Relaxed structures from a DFT study of these cases:
- the reaction Hf* + NMe3(g) → Hf(NMe3)* at a top Hf atom (originally bonded to 4 O and 3 Cl) on chlorinated monoclinic HfO2(-111), with 9.2 Cl per nm²
- the reaction Hf(NMe3)* + 4 Cl* → Hf vacancy + HfCl4(NMe3)(g) at a top Hf atom (originally bonded to 4 O and 3 Cl) on chlorinated monoclinic HfO2(-111), with 9.2 Cl per nm²
- the reaction Hf* + 4 Cl* → Hf vacancy + HfCl4(g) at a top Hf atom (originally bonded to 4 O and 3 Cl) on chlorinated monoclinic HfO2(-111), with 9.2 Cl per nm²
- the reaction Hf* + 4 Cl* + NMe3(g) → Hf vacancy + HfCl4(NMe3)(g) at a top Hf atom (originally bonded to 4 O and 3 Cl) on chlorinated monoclinic HfO2(-111), with 9.2 Cl per nm²
- a top Hf atom (originally bonded to 4 O and 3 Cl) carrying 1 NMe3 on chlorinated monoclinic HfO2(-111), with 9.2 Cl per nm²

They can include metastable forms and reference structures, such as a clean host or a free molecule. Learned potentials proposed many of the starting structures, and made any amorphous part.

A slab (C3Cl24H9Hf36NO60), relaxed in r2SCAN+rVV10 with the first 42 atoms held:
133
Lattice="11.8704 0 0 -4.9449 11.0328 0 0 0 30" pbc="T T F"
Cl 4.511 2.11 6
Cl -1.092 5.788 6.001
Cl 5.171 9.465 6
Cl -0.351 2.509 6.469
Cl 5.913 6.187 6.468
Cl 0.31 9.863 6.469
Cl 7.944 3.608 6.684
Cl 2.34 7.286 6.684
Cl -3.265 10.963 6.684
Cl 7.888 0.628 6.99
Cl 2.283 4.305 6.99
Cl -3.322 7.982 6.99
O 10.39 0.469 8.192
Hf 9.594 2.335 8.177
O 4.785 4.146 8.191
Hf 3.989 6.012 8.177
O -0.821 7.824 8.192
Hf -1.616 9.69 8.177
Hf 3.752 2.41 8.281
Hf -1.853 6.087 8.281
Hf 4.413 9.765 8.281
O 4.139 0.48 8.472
O -1.466 4.158 8.473
O 4.799 7.835 8.473
Hf 6.124 0.074 8.667
Hf 0.519 3.752 8.666
Hf 6.784 7.429 8.666
O 1.78 2.051 8.759
O 8.045 5.729 8.76
O 2.44 9.406 8.759
Hf 0.452 0.42 8.874
Hf 6.717 4.098 8.874
Hf 1.112 7.775 8.874
O 5.896 2.092 9.122
O 0.29 5.77 9.121
O 6.556 9.447 9.121
O -0.585 2.196 9.509
O 5.681 5.873 9.509
O 0.076 9.551 9.509
O 8.383 2.891 9.671
O 2.777 6.569 9.671
O -2.828 10.246 9.671
O 3.749 2.927 10.396
O -1.829 6.588 10.382
O 4.43 10.257 10.387
O 6.604 0.206 10.733
O 1.023 3.869 10.755
O 7.295 7.546 10.754
O 0.224 0.282 10.991
O 6.502 3.952 10.992
O 0.89 7.655 10.98
Hf 5.413 2.059 11.292
Hf -0.148 5.722 11.276
Hf 6.112 9.351 11.27
O 4.178 0.421 11.487
O -1.384 4.072 11.492
O 4.871 7.762 11.469
Hf -0.263 2.306 11.627
Hf 0.361 9.679 11.612
Hf 8.552 3.439 11.651
Hf 5.987 5.963 11.669
Hf 2.934 7.194 11.704
Hf -2.699 10.835 11.681
O 9.683 1.647 11.842
O 4.033 5.388 11.842
O -1.563 9.065 11.813
Hf 8.382 0.055 11.923
Hf 2.819 3.765 11.995
Hf -2.781 7.418 11.964
O 8.17 5.424 12.234
O 1.743 1.823 12.315
O 2.361 9.233 12.268
O 7.207 1.898 12.515
O 1.643 5.62 12.52
O -3.995 9.274 12.526
O 4.505 2.888 12.907
O -1.046 6.621 12.858
O 5.121 10.122 12.913
O 6.186 6.173 13.585
O -0.201 2.772 13.696
O 0.48 10.234 13.695
O 8.835 3.447 13.761
O 3.177 7.442 13.777
O -2.437 10.941 13.796
O 3.07 11.024 14.036
O 2.338 3.701 14.132
O -3.272 7.303 14.071
Hf 7.804 5.302 14.283
Hf 1.547 1.68 14.432
Hf 2.124 9.058 14.417
Hf 2.214 5.793 14.55
O 0.132 0.028 14.599
Hf 7.673 1.992 14.564
O 0.86 7.451 14.6
Hf -3.58 9.32 14.591
O 6.459 3.694 14.688
O -1.598 8.956 14.786
O -2.017 5.24 14.874
Hf -1.119 7.03 14.93
Hf 5.075 10.64 14.867
Hf 4.448 3.495 15.03
O 3.995 5.359 15.143
O 9.603 1.526 15.193
O 3.456 1.653 15.206
Hf -1.372 3.395 15.189
Hf -0.783 10.778 15.176
Cl 6.211 8.308 15.665
O 3.606 9.4 15.851
Cl 6.138 1.153 16.294
Cl 0.38 5.251 16.282
Cl 0.441 2.295 16.642
Cl 0.559 9.291 16.731
Cl 8.494 3.578 16.826
Cl -2.806 10.519 16.82
Cl -2.401 7.158 17.087
Cl 4.26 3.497 17.471
Cl 2.889 6.836 17.472
H 6.877 6.634 17.561
Cl 5.564 10.847 17.582
Hf 4.13 8.852 17.684
H 5.356 5.787 17.986
C 6.183 6.387 18.359
H 7.432 8.737 18.511
N 5.677 7.644 18.98
H 6.731 5.815 19.114
Cl 2.833 9.85 19.327
C 6.853 8.458 19.388
H 6.519 9.356 19.907
H 4.095 6.617 19.953
H 7.484 7.863 20.054
C 4.939 7.254 20.215
H 4.585 8.141 20.736
H 5.617 6.696 20.867

A slab (C3Cl24H9Hf36NO60), relaxed in r2SCAN+rVV10 with the first 42 atoms held:
133
Lattice="11.8704 0 0 -4.9449 11.0328 0 0 0 30" pbc="T T F"
Cl 4.511 2.11 6
Cl -1.092 5.788 6.001
Cl 5.171 9.465 6
Cl -0.351 2.509 6.469
Cl 5.913 6.187 6.468
Cl 0.31 9.863 6.469
Cl 7.944 3.608 6.684
Cl 2.34 7.286 6.684
Cl -3.265 10.963 6.684
Cl 7.888 0.628 6.99
Cl 2.283 4.305 6.99
Cl -3.322 7.982 6.99
O 10.39 0.469 8.192
Hf 9.594 2.335 8.177
O 4.785 4.146 8.191
Hf 3.989 6.012 8.177
O -0.821 7.824 8.192
Hf -1.616 9.69 8.177
Hf 3.752 2.41 8.281
Hf -1.853 6.087 8.281
Hf 4.413 9.765 8.281
O 4.139 0.48 8.472
O -1.466 4.158 8.473
O 4.799 7.835 8.473
Hf 6.124 0.074 8.667
Hf 0.519 3.752 8.666
Hf 6.784 7.429 8.666
O 1.78 2.051 8.759
O 8.045 5.729 8.76
O 2.44 9.406 8.759
Hf 0.452 0.42 8.874
Hf 6.717 4.098 8.874
Hf 1.112 7.775 8.874
O 5.896 2.092 9.122
O 0.29 5.77 9.121
O 6.556 9.447 9.121
O -0.585 2.196 9.509
O 5.681 5.873 9.509
O 0.076 9.551 9.509
O 8.383 2.891 9.671
O 2.777 6.569 9.671
O -2.828 10.246 9.671
O 3.749 2.927 10.395
O -1.83 6.588 10.382
O 4.43 10.256 10.387
O 6.604 0.206 10.733
O 1.022 3.869 10.755
O 7.295 7.546 10.755
O 0.223 0.282 10.991
O 6.502 3.953 10.993
O 0.89 7.656 10.98
Hf 5.413 2.059 11.292
Hf -0.148 5.722 11.275
Hf 6.113 9.351 11.27
O 4.178 0.421 11.489
O -1.384 4.072 11.493
O 4.871 7.762 11.471
Hf -0.263 2.306 11.627
Hf 0.361 9.679 11.611
Hf 8.552 3.44 11.651
Hf 5.987 5.963 11.67
Hf 2.934 7.195 11.703
Hf -2.698 10.835 11.68
O 9.683 1.647 11.844
O 4.033 5.389 11.844
O -1.563 9.065 11.814
Hf 8.382 0.056 11.922
Hf 2.819 3.765 11.994
Hf -2.781 7.419 11.964
O 8.17 5.425 12.234
O 1.743 1.823 12.315
O 2.361 9.233 12.268
O 7.206 1.898 12.515
O 1.643 5.62 12.518
O -3.995 9.275 12.527
O 4.505 2.889 12.906
O -1.045 6.623 12.858
O 5.121 10.122 12.914
O 6.184 6.17 13.586
O -0.201 2.771 13.696
O 0.481 10.234 13.696
O 8.833 3.447 13.762
O 3.176 7.442 13.776
O -2.436 10.942 13.796
O 3.071 11.023 14.035
O 2.337 3.701 14.131
O -3.272 7.303 14.069
Hf 7.805 5.301 14.285
Hf 1.548 1.68 14.432
Hf 2.125 9.059 14.416
Hf 2.211 5.793 14.547
O 0.132 0.029 14.599
Hf 7.672 1.992 14.564
O 0.861 7.452 14.6
Hf -3.58 9.32 14.592
O 6.457 3.692 14.69
O -1.599 8.956 14.786
O -2.013 5.239 14.87
Hf -1.119 7.031 14.928
Hf 5.075 10.64 14.866
Hf 4.447 3.498 15.03
O 9.602 1.527 15.194
O 3.457 1.655 15.208
Hf -1.372 3.394 15.188
O 3.987 5.361 15.152
Hf -0.782 10.778 15.176
Cl 6.21 8.309 15.666
O 3.604 9.4 15.853
Cl 6.143 1.144 16.295
Cl 0.382 5.258 16.287
Cl 0.443 2.299 16.641
Cl 0.553 9.285 16.733
Cl 8.493 3.581 16.824
Cl -2.806 10.521 16.82
Cl -2.419 7.156 17.079
Cl 4.275 3.496 17.471
Cl 2.895 6.839 17.499
H 6.841 6.624 17.567
Cl 5.563 10.854 17.58
Hf 4.124 8.862 17.689
H 5.335 5.79 18.055
C 6.17 6.399 18.391
H 7.443 8.736 18.489
N 5.681 7.671 18.994
H 6.74 5.847 19.145
Cl 2.825 9.874 19.322
C 6.869 8.481 19.376
H 6.55 9.391 19.881
H 4.094 6.687 20
H 7.499 7.891 20.048
C 4.951 7.311 20.243
H 4.62 8.213 20.753
H 5.627 6.751 20.895

A slab (C3Cl24H9Hf36NO60), relaxed in r2SCAN+rVV10 with the first 42 atoms held:
133
Lattice="11.8704 0 0 -4.9449 11.0328 0 0 0 30" pbc="T T F"
Cl 4.511 2.11 6
Cl -1.092 5.788 6.001
Cl 5.171 9.465 6
Cl -0.351 2.509 6.469
Cl 5.913 6.187 6.468
Cl 0.31 9.863 6.469
Cl 7.944 3.608 6.684
Cl 2.34 7.286 6.684
Cl -3.265 10.963 6.684
Cl 7.888 0.628 6.99
Cl 2.283 4.305 6.99
Cl -3.322 7.982 6.99
O 10.39 0.469 8.192
Hf 9.594 2.335 8.177
O 4.785 4.146 8.191
Hf 3.989 6.012 8.177
O -0.821 7.824 8.192
Hf -1.616 9.69 8.177
Hf 3.752 2.41 8.281
Hf -1.853 6.087 8.281
Hf 4.413 9.765 8.281
O 4.139 0.48 8.472
O -1.466 4.158 8.473
O 4.799 7.835 8.473
Hf 6.124 0.074 8.667
Hf 0.519 3.752 8.666
Hf 6.784 7.429 8.666
O 1.78 2.051 8.759
O 8.045 5.729 8.76
O 2.44 9.406 8.759
Hf 0.452 0.42 8.874
Hf 6.717 4.098 8.874
Hf 1.112 7.775 8.874
O 5.896 2.092 9.122
O 0.29 5.77 9.121
O 6.556 9.447 9.121
O -0.585 2.196 9.509
O 5.681 5.873 9.509
O 0.076 9.551 9.509
O 8.383 2.891 9.671
O 2.777 6.569 9.671
O -2.828 10.246 9.671
O 3.744 2.922 10.407
O -1.817 6.569 10.36
O 4.422 10.259 10.376
O 6.59 0.209 10.734
O 7.284 7.547 10.742
O 1.029 3.859 10.758
O 0.222 0.288 10.986
O 6.497 3.955 10.993
O 0.893 7.651 10.974
Hf -0.128 5.706 11.249
Hf 5.407 2.059 11.298
Hf 6.102 9.358 11.265
O 4.176 0.417 11.513
O -1.375 4.078 11.511
O 4.878 7.756 11.496
Hf -0.268 2.302 11.633
Hf 0.349 9.675 11.609
Hf 8.543 3.473 11.67
Hf 5.999 5.95 11.688
Hf 2.94 7.186 11.704
Hf -2.708 10.825 11.691
O 9.674 1.665 11.843
O 4.036 5.381 11.849
O -1.571 9.06 11.819
Hf 8.375 0.079 11.906
Hf -2.809 7.417 11.903
Hf 2.823 3.756 12.017
O 8.172 5.445 12.238
O 1.751 1.799 12.339
O 2.348 9.235 12.258
O 7.193 1.914 12.511
O 1.643 5.61 12.525
O -4.015 9.294 12.515
O -1.004 6.659 12.809
O 4.507 2.889 12.929
O 5.101 10.149 12.883
O 6.192 6.12 13.612
O -0.195 2.738 13.699
O 0.417 10.178 13.739
O 8.789 3.46 13.781
O 3.159 7.432 13.777
O -2.421 10.881 13.837
O -3.21 7.33 13.939
O 3.034 11.024 13.996
O 2.321 3.692 14.155
Hf 1.539 1.648 14.445
Hf 7.801 5.337 14.406
Hf 2.108 9.059 14.382
O 0.128 0.03 14.612
Hf 7.658 1.989 14.561
Hf 2.189 5.788 14.562
O 0.84 7.458 14.604
Hf -3.61 9.282 14.616
O 6.456 3.691 14.774
O -1.943 5.188 14.779
Hf -1.131 6.992 14.786
Hf 5.051 10.609 14.84
O -1.633 8.899 15.038
O 9.597 1.503 15.134
Hf 4.439 3.499 15.069
O 3.445 1.635 15.246
Hf -1.373 3.35 15.19
O 3.957 5.36 15.174
Hf -0.814 10.75 15.239
Cl 6.084 8.359 15.417
O 3.483 9.482 15.861
Cl 6.128 1.095 16.3
Cl 0.332 5.322 16.339
Cl 0.43 2.298 16.658
Cl 8.552 6.78 16.657
Cl 8.575 3.447 16.87
Cl 0.622 9.226 16.858
Cl -2.869 10.498 16.893
Cl 4.356 3.549 17.502
Cl 2.908 6.925 17.49
Cl 5.33 10.797 17.603
Hf 3.46 9.207 17.831
H 5.622 6.769 18.186
H 6.623 8.24 18.271
C 6.014 7.544 18.844
N 4.893 8.279 19.49
Cl 2.298 10.398 19.477
H 6.637 7.076 19.612
H 3.849 6.453 19.78
H 6.123 9.972 19.846
C 4.14 7.326 20.353
C 5.481 9.298 20.402
H 3.255 7.818 20.757
H 4.684 9.862 20.882
H 4.786 7.014 21.179
H 6.076 8.784 21.163

A slab (C3Cl24H9Hf36NO60), relaxed in r2SCAN+rVV10 with the first 42 atoms held:
133
Lattice="11.8704 0 0 -4.9449 11.0328 0 0 0 30" pbc="T T F"
Cl 4.511 2.11 6
Cl -1.092 5.788 6.001
Cl 5.171 9.465 6
Cl -0.351 2.509 6.469
Cl 5.913 6.187 6.468
Cl 0.31 9.863 6.469
Cl 7.944 3.608 6.684
Cl 2.34 7.286 6.684
Cl -3.265 10.963 6.684
Cl 7.888 0.628 6.99
Cl 2.283 4.305 6.99
Cl -3.322 7.982 6.99
O 10.39 0.469 8.192
Hf 9.594 2.335 8.177
O 4.785 4.146 8.191
Hf 3.989 6.012 8.177
O -0.821 7.824 8.192
Hf -1.616 9.69 8.177
Hf 3.752 2.41 8.281
Hf -1.853 6.087 8.281
Hf 4.413 9.765 8.281
O 4.139 0.48 8.472
O -1.466 4.158 8.473
O 4.799 7.835 8.473
Hf 6.124 0.074 8.667
Hf 0.519 3.752 8.666
Hf 6.784 7.429 8.666
O 1.78 2.051 8.759
O 8.045 5.729 8.76
O 2.44 9.406 8.759
Hf 0.452 0.42 8.874
Hf 6.717 4.098 8.874
Hf 1.112 7.775 8.874
O 5.896 2.092 9.122
O 0.29 5.77 9.121
O 6.556 9.447 9.121
O -0.585 2.196 9.509
O 5.681 5.873 9.509
O 0.076 9.551 9.509
O 8.383 2.891 9.671
O 2.777 6.569 9.671
O -2.828 10.246 9.671
O 3.762 2.91 10.371
O -1.824 6.61 10.392
O 4.425 10.258 10.386
O 6.61 0.201 10.732
O 1.012 3.873 10.742
O 7.295 7.56 10.754
O 0.212 0.27 10.986
O 6.488 3.945 10.991
O 0.888 7.659 10.979
Hf 5.447 2.036 11.25
Hf -0.162 5.727 11.287
Hf 6.116 9.347 11.261
O 4.186 0.416 11.476
O -1.395 4.074 11.474
O 4.872 7.754 11.467
Hf -0.289 2.303 11.625
Hf 0.354 9.668 11.621
Hf 8.532 3.491 11.688
Hf 6.014 5.963 11.677
Hf 2.941 7.185 11.697
Hf -2.694 10.825 11.668
Hf 8.388 0.063 11.927
O 9.672 1.659 11.858
Hf 2.782 3.775 11.915
O 4.035 5.369 11.857
O -1.553 9.054 11.857
Hf -2.79 7.375 12.001
O 8.134 5.468 12.217
O 1.734 1.808 12.278
O 2.362 9.211 12.283
O 7.215 1.902 12.512
O 1.638 5.638 12.496
O -3.978 9.279 12.527
O 4.496 2.862 12.859
O -1.059 6.554 12.899
O 5.101 10.108 12.895
O 6.117 6.175 13.598
O -0.166 2.841 13.677
O 0.474 10.244 13.722
O 8.825 3.514 13.804
O 3.209 7.388 13.803
O -2.374 10.99 13.802
O 2.376 3.706 14
O -3.235 7.33 14.135
O 3.032 11.014 14.052
Hf 1.505 1.704 14.395
Hf 2.135 9.034 14.408
O 0.167 0.069 14.53
Hf 7.672 5.361 14.501
Hf 2.238 5.768 14.539
Hf 7.725 1.983 14.562
O 6.457 3.627 14.606
Hf -3.552 9.351 14.579
O 0.87 7.439 14.679
Hf 4.45 3.401 14.814
Hf 5.095 10.601 14.839
O -1.553 8.973 14.886
O 9.704 1.503 14.954
Hf -1.141 7.009 15.009
O -2.122 5.254 15.121
Hf -1.388 3.41 15.19
Hf -0.799 10.816 15.179
O 3.381 1.734 15.319
O 3.84 5.116 15.471
Cl 6.271 8.478 15.611
O 3.572 9.414 15.851
Cl 0.475 5.143 16.215
Cl 5.928 1.431 16.308
Cl 0.403 2.213 16.634
Cl 6.99 5.735 16.765
Cl 0.796 9.448 16.76
Cl -2.779 10.508 16.854
Cl 8.703 3.042 16.953
Cl -1.739 7.269 17.357
Cl 5.278 10.92 17.573
Cl 2.869 7.039 17.725
Hf 3.407 9.348 17.846
H 6.529 8.424 18.531
H 5.496 6.982 18.595
C 5.886 7.819 19.168
Cl 2.24 10.714 19.368
N 4.766 8.648 19.685
H 6.035 10.335 19.886
H 6.479 7.435 20.005
H 3.625 6.917 20.139
C 5.348 9.754 20.491
C 3.96 7.826 20.628
H 4.553 10.396 20.861
H 3.099 8.401 20.967
H 5.895 9.321 21.333
H 4.581 7.564 21.489

A slab (C3Cl24H9Hf36NO60), relaxed in r2SCAN+rVV10 with the first 42 atoms held:
133
Lattice="11.8704 0 0 -4.9449 11.0328 0 0 0 30" pbc="T T F"
Cl 4.511 2.11 6
Cl -1.092 5.788 6.001
Cl 5.171 9.465 6
Cl -0.351 2.509 6.469
Cl 5.913 6.187 6.468
Cl 0.31 9.863 6.469
Cl 7.944 3.608 6.684
Cl 2.34 7.286 6.684
Cl -3.265 10.963 6.684
Cl 7.888 0.628 6.99
Cl 2.283 4.305 6.99
Cl -3.322 7.982 6.99
O 10.39 0.469 8.192
Hf 9.594 2.335 8.177
O 4.785 4.146 8.191
Hf 3.989 6.012 8.177
O -0.821 7.824 8.192
Hf -1.616 9.69 8.177
Hf 3.752 2.41 8.281
Hf -1.853 6.087 8.281
Hf 4.413 9.765 8.281
O 4.139 0.48 8.472
O -1.466 4.158 8.473
O 4.799 7.835 8.473
Hf 6.124 0.074 8.667
Hf 0.519 3.752 8.666
Hf 6.784 7.429 8.666
O 1.78 2.051 8.759
O 8.045 5.729 8.76
O 2.44 9.406 8.759
Hf 0.452 0.42 8.874
Hf 6.717 4.098 8.874
Hf 1.112 7.775 8.874
O 5.896 2.092 9.122
O 0.29 5.77 9.121
O 6.556 9.447 9.121
O -0.585 2.196 9.509
O 5.681 5.873 9.509
O 0.076 9.551 9.509
O 8.383 2.891 9.671
O 2.777 6.569 9.671
O -2.828 10.246 9.671
O 3.762 2.917 10.355
O -1.876 6.579 10.416
O 4.448 10.285 10.387
O 6.619 0.186 10.73
O 0.991 3.86 10.726
O 7.287 7.54 10.764
O 0.235 0.28 10.995
O 6.497 3.984 10.961
O 0.882 7.644 10.996
Hf 5.467 2.005 11.231
Hf -0.182 5.7 11.257
Hf 6.106 9.382 11.285
O 4.855 7.762 11.423
O 4.212 0.407 11.505
O -1.411 4.087 11.543
Hf -0.274 2.296 11.642
Hf 5.967 5.971 11.563
Hf 8.512 3.465 11.722
Hf 2.912 7.194 11.718
Hf 0.4 9.648 11.651
Hf -2.677 10.819 11.69
O 4.052 5.377 11.829
O -1.556 9.035 11.809
Hf 8.387 0.097 11.945
O 9.675 1.69 11.853
Hf 2.788 3.769 11.909
Hf -2.804 7.442 12.019
O 1.778 1.827 12.286
O 2.471 9.208 12.262
O 7.226 1.968 12.444
O 7.947 5.49 12.39
O 1.574 5.566 12.472
O -3.961 9.272 12.559
O 4.525 2.911 12.779
O -1.082 6.568 12.904
O 5.167 10.188 12.898
O 0.492 9.986 13.646
O -0.185 2.708 13.677
O 3.036 7.234 13.762
O -2.311 10.958 13.801
O 8.85 3.518 13.892
O 8.03 0.082 14.018
O 2.542 3.723 14.031
Cl 5.767 6.686 14.013
O -3.236 7.331 14.172
Hf 1.531 1.664 14.418
Hf 7.842 5.338 14.512
Hf 1.935 5.684 14.544
Hf 2.253 9.021 14.474
O 0.244 0.09 14.576
O 5.633 1.377 14.717
Hf 7.598 1.971 14.722
Hf 4.543 3.127 14.738
O 6.468 3.842 14.697
Hf -3.446 9.369 14.69
Hf -1.053 6.905 14.925
Hf 5.095 10.678 14.863
O 0.123 5.054 15.04
O 0.931 7.45 15.03
O -1.474 8.893 14.975
Hf -0.643 10.868 15.134
Hf -1.275 3.49 15.218
O 9.639 1.583 15.383
O 3.322 1.702 15.444
O -2.263 5.288 15.411
O 3.859 9.293 15.534
Cl 6.549 8.923 16.244
Cl 3.711 5.109 16.291
Cl 0.63 2.492 16.612
Cl 1.065 9.967 16.681
Cl -2.565 10.505 16.904
Cl 7.251 5.804 17.03
Cl 7.176 2.125 17.12
Cl -1.203 7.181 17.561
Cl 9.955 3.782 17.884
H 6.179 3.988 18.791
Hf 9.029 5.88 18.896
H 8.052 2.702 19.548
H 5.768 5.534 19.57
Cl 7.935 7.837 19.594
C 6.16 4.532 19.732
N 7.536 4.619 20.29
H 5.52 4.001 20.444
C 8.036 3.233 20.495
Cl -1.289 5.7 20.649
H 9.04 3.269 20.915
H 7.369 2.713 21.19
H 6.999 6.246 21.535
C 7.417 5.248 21.633
H 8.396 5.31 22.099
H 6.756 4.631 22.25

A slab (C3Cl24H9Hf36NO60), relaxed in r2SCAN+rVV10 with the first 42 atoms held:
133
Lattice="11.8704 0 0 -4.9449 11.0328 0 0 0 30" pbc="T T F"
Cl 4.511 2.11 6
Cl -1.092 5.788 6.001
Cl 5.171 9.465 6
Cl -0.351 2.509 6.469
Cl 5.913 6.187 6.468
Cl 0.31 9.863 6.469
Cl 7.944 3.608 6.684
Cl 2.34 7.286 6.684
Cl -3.265 10.963 6.684
Cl 7.888 0.628 6.99
Cl 2.283 4.305 6.99
Cl -3.322 7.982 6.99
O 10.39 0.469 8.192
Hf 9.594 2.335 8.177
O 4.785 4.146 8.191
Hf 3.989 6.012 8.177
O -0.821 7.824 8.192
Hf -1.616 9.69 8.177
Hf 3.752 2.41 8.281
Hf -1.853 6.087 8.281
Hf 4.413 9.765 8.281
O 4.139 0.48 8.472
O -1.466 4.158 8.473
O 4.799 7.835 8.473
Hf 6.124 0.074 8.667
Hf 0.519 3.752 8.666
Hf 6.784 7.429 8.666
O 1.78 2.051 8.759
O 8.045 5.729 8.76
O 2.44 9.406 8.759
Hf 0.452 0.42 8.874
Hf 6.717 4.098 8.874
Hf 1.112 7.775 8.874
O 5.896 2.092 9.122
O 0.29 5.77 9.121
O 6.556 9.447 9.121
O -0.585 2.196 9.509
O 5.681 5.873 9.509
O 0.076 9.551 9.509
O 8.383 2.891 9.671
O 2.777 6.569 9.671
O -2.828 10.246 9.671
O 3.765 2.911 10.354
O -1.871 6.593 10.418
O 4.449 10.286 10.412
O 6.626 0.183 10.731
O 0.998 3.869 10.732
O 7.282 7.551 10.764
O 0.228 0.268 10.996
O 6.489 3.97 10.967
O 0.888 7.652 10.993
Hf 5.471 1.999 11.225
Hf -0.2 5.714 11.289
Hf 6.103 9.371 11.307
O 4.848 7.763 11.416
O 4.211 0.4 11.495
O -1.422 4.081 11.497
Hf -0.272 2.289 11.599
Hf 5.991 5.966 11.559
Hf 0.388 9.647 11.644
Hf 8.505 3.491 11.733
Hf 2.92 7.192 11.712
Hf -2.676 10.81 11.678
O 4.049 5.373 11.82
O -1.554 9.037 11.832
O 9.681 1.687 11.881
Hf 2.788 3.774 11.902
Hf 8.402 0.089 11.97
Hf -2.79 7.398 12.055
O 1.779 1.814 12.273
O 2.443 9.213 12.28
O 7.944 5.512 12.371
O 7.23 1.938 12.456
O 1.598 5.609 12.478
O -3.958 9.268 12.575
O 4.501 2.863 12.782
O -1.104 6.534 12.923
O 5.155 10.145 12.964
O -0.119 2.797 13.589
O 0.499 10.024 13.669
O 8.836 3.575 13.847
O 3.076 7.314 13.797
O -2.33 10.996 13.797
Cl 5.735 6.615 13.949
O 2.528 3.741 14.019
O 8.04 0.028 14.081
O -3.219 7.314 14.227
Hf 1.524 1.706 14.402
Hf 2.195 9.046 14.45
Hf 1.943 5.73 14.536
O 0.216 0.139 14.598
O 6.459 3.799 14.603
Hf 7.814 5.358 14.643
Hf 7.604 1.998 14.677
Hf 4.543 3.139 14.731
Hf -3.447 9.368 14.659
O 5.639 1.381 14.841
Hf 5.123 10.737 14.942
Hf -1.255 3.536 15.049
O 0.138 5.112 14.993
O 0.918 7.519 14.967
O -1.483 8.942 14.96
Hf -1.079 6.926 15.108
Hf -0.705 10.904 15.125
O 9.705 1.646 15.163
O 3.28 1.726 15.455
O -2.256 5.222 15.509
O 3.66 9.44 15.905
Cl 6.456 8.727 15.965
Cl 3.74 5.063 16.241
Cl 0.478 2.613 16.618
Cl 0.942 10.011 16.785
Cl 7.082 5.741 16.902
Cl -2.693 10.516 16.882
Cl 7.55 2.267 17.075
Cl -1.101 7.146 17.494
Cl 10.245 0.108 17.659
Hf 3.423 9.573 17.949
Cl 2.522 7.399 18.047
H 5.322 7.054 18.632
H 6.5 8.383 18.563
C 5.81 7.841 19.204
Cl 2.306 10.831 19.59
N 4.795 8.778 19.75
H 6.237 10.331 19.848
H 6.376 7.387 20.022
H 3.551 7.155 20.32
C 5.513 9.848 20.495
C 3.988 8.042 20.764
H 4.798 10.582 20.859
H 3.199 8.689 21.141
H 6.037 9.394 21.34
H 4.647 7.749 21.586
